Relaxed crystal structures

ErTl7 (Fm-3m), relaxed in r2SCAN+rVV10:
{"group": "Fm-3m", "cell": {"a": 9.543}, "sites": [["Er", "4a", 0, 0, 0], ["Tl", "4b", 0.5, 0.5, 0.5], ["Tl", "24d", 0, 0.25, 0.25]]}

ErTl7 (P4/mmm), relaxed in r2SCAN+rVV10:
{"group": "P4/mmm", "cell": {"a": 4.644, "c": 10.124}, "sites": [["Er", "1a", 0, 0, 0], ["Tl", "1c", 0.5, 0.5, 0], ["Tl", "4i", 0, 0.5, 0.2407], ["Tl", "1b", 0, 0, 0.5], ["Tl", "1d", 0.5, 0.5, 0.5]]}

ErTl7 (P4/mmm), no spin, relaxed in r2SCAN+rVV10:
{"group": "P4/mmm", "cell": {"a": 4.698, "c": 19.735}, "sites": [["Er", "2g", 0, 0, 0.1136], ["Tl", "2h", 0.5, 0.5, 0.1177], ["Tl", "2f", 0, 0.5, 0], ["Tl", "4i", 0, 0.5, 0.2375], ["Tl", "2g", 0, 0, 0.3645], ["Tl", "2h", 0.5, 0.5, 0.3658], ["Tl", "2e", 0, 0.5, 0.5]]}

CoSi2 (Fm-3m), relaxed in r2SCAN+rVV10:
{"group": "Fm-3m", "cell": {"a": 5.307}, "sites": [["Co", "4a", 0, 0, 0], ["Si", "8c", 0.25, 0.25, 0.25]]}

Ta3Al (Cmcm), relaxed in r2SCAN+rVV10:
{"group": "Cmcm", "cell": {"a": 6.2, "b": 9.533, "c": 4.657}, "sites": [["Ta", "4c", 0, 0.1338, 0.25], ["Ta", "8g", 0.2386, 0.3926, 0.25], ["Al", "4c", 0, 0.6579, 0.25]]}

Ta3Al (Pm-3n), relaxed in r2SCAN+rVV10:
{"group": "Pm-3n", "cell": {"a": 5.167}, "sites": [["Al", "2a", 0, 0, 0], ["Ta", "6c", 0.25, 0, 0.5]]}

Ta6Nb (R-3), relaxed in r2SCAN+rVV10:
{"group": "R-3", "cell": {"a": 12.328, "c": 2.855}, "sites": [["Ta", "18f", 0.0476, 0.2382, 0.6743], ["Nb", "3a", 0, 0, 0]]}

V5B6 (Cmmm), relaxed in r2SCAN+rVV10:
{"group": "Cmmm", "cell": {"a": 2.961, "b": 21.105, "c": 3.025}, "sites": [["V", "2a", 0, 0, 0], ["V", "4i", 0, 0.3833, 0], ["V", "4j", 0, 0.1943, 0.5], ["B", "4i", 0, 0.274, 0], ["B", "4j", 0, 0.0851, 0.5], ["B", "4j", 0, 0.4591, 0.5]]}

Ti5B6 (Cmmm), no spin, relaxed in r2SCAN+rVV10:
{"group": "Cmmm", "cell": {"a": 3.034, "b": 22.171, "c": 3.259}, "sites": [["Ti", "2a", 0, 0, 0], ["Ti", "4i", 0, 0.3856, 0], ["Ti", "4j", 0, 0.1948, 0.5], ["B", "4i", 0, 0.2723, 0], ["B", "4j", 0, 0.0817, 0.5], ["B", "4j", 0, 0.4603, 0.5]]}
